Relaxed structures: In0.25Ga0.75As0.25Sb0.75/In0.25Al0.75As on InP(001)

Each layer is strained to the substrate's lattice, and an alloy is one quasirandom cell.

A superlattice of the two layers (Al17As32Ga17In14Sb16), relaxed in r2SCAN:
96
Lattice="8.3226 0 0 0 8.3226 0 0 0 35.8559" pbc="T T T"
In 4.288 0.002 0.848
In 8.169 0 0.932
Ga 0.027 4.186 0.934
Ga 4.135 4.182 0.907
As 2.109 4.254 2.322
Sb 6.214 4.15 2.495
Sb 2.105 8.24 2.483
As 6.184 0.015 2.64
In 2.17 2.214 3.978
Ga 2.178 6.121 3.972
Ga 6.145 6.3 3.998
Ga 6.152 2.022 4.051
As 4.172 6.216 5.466
Sb 8.315 6.218 5.467
As 4.238 2.081 5.581
Sb 8.253 2.079 5.592
Ga 4.21 4.18 6.915
Ga 4.188 8.282 6.92
Ga 8.279 4.189 7.084
Ga 8.311 8.271 7.08
Sb 2.118 4.228 8.507
Sb 2.122 8.236 8.534
Sb 6.205 4.174 8.614
Sb 6.217 8.314 8.652
In 2.08 2.073 10.22
Ga 6.234 2.126 10.227
Ga 2.091 6.229 10.183
Ga 6.235 6.206 10.212
Sb 0.002 6.181 11.781
Sb 4.161 6.184 11.76
Sb 4.24 2.157 11.89
Sb 8.238 2.159 11.92
Ga 0.07 4.219 13.539
Ga 4.094 4.218 13.457
In 4.276 8.286 13.522
In 8.176 8.283 13.59
As 2.137 4.264 14.947
Sb 6.188 4.197 15.025
Sb 2.102 8.233 15.168
As 6.184 8.309 15.286
Ga 6.124 2.066 16.601
In 2.205 2.236 16.624
Ga 2.21 6.1 16.632
Ga 6.126 6.269 16.642
Sb 8.219 2.195 18.124
Sb 8.319 6.108 18.059
As 4.278 2.097 18.228
As 4.182 6.208 18.163
Al 4.231 4.163 19.602
Al 4.202 8.308 19.567
In 8.295 8.296 19.713
Al 8.247 4.171 19.799
As 2.12 4.156 20.926
As 2.225 0.001 21.01
As 6.186 4.168 21.171
As 6.107 8.313 21.177
In 2.12 2.099 22.548
In 2.124 6.22 22.54
Al 6.202 6.243 22.544
Al 6.2 2.077 22.557
As 8.227 2.077 23.994
As 4.273 6.234 24.045
As 8.218 6.244 23.965
As 4.259 2.084 24.071
Al 8.274 4.176 25.347
Al 4.204 4.174 25.384
Al 4.204 8.306 25.389
Al 8.279 8.306 25.35
As 2.081 4.257 26.648
As 2.073 8.225 26.662
As 6.237 4.161 26.779
As 6.25 8.321 26.793
In 2.1 2.084 28.139
Al 6.231 2.089 28.143
Al 2.095 6.235 28.128
Al 6.232 6.233 28.142
As 8.316 6.161 29.461
As 4.177 6.255 29.547
As 4.276 2.067 29.635
As 8.217 2.163 29.551
Al 4.199 4.178 30.934
Al 8.284 4.182 30.924
Al 4.221 8.306 30.994
In 8.257 8.301 30.991
As 2.073 4.165 32.193
As 2.176 0.002 32.334
As 6.248 4.18 32.356
As 6.142 8.318 32.574
In 2.081 2.125 33.835
Al 6.233 2.171 33.838
In 2.084 6.204 33.837
Al 6.234 6.166 33.835
As 4.256 2.216 35.294
As 8.221 2.192 35.313
As 4.271 6.123 35.281
As 8.21 6.149 35.295
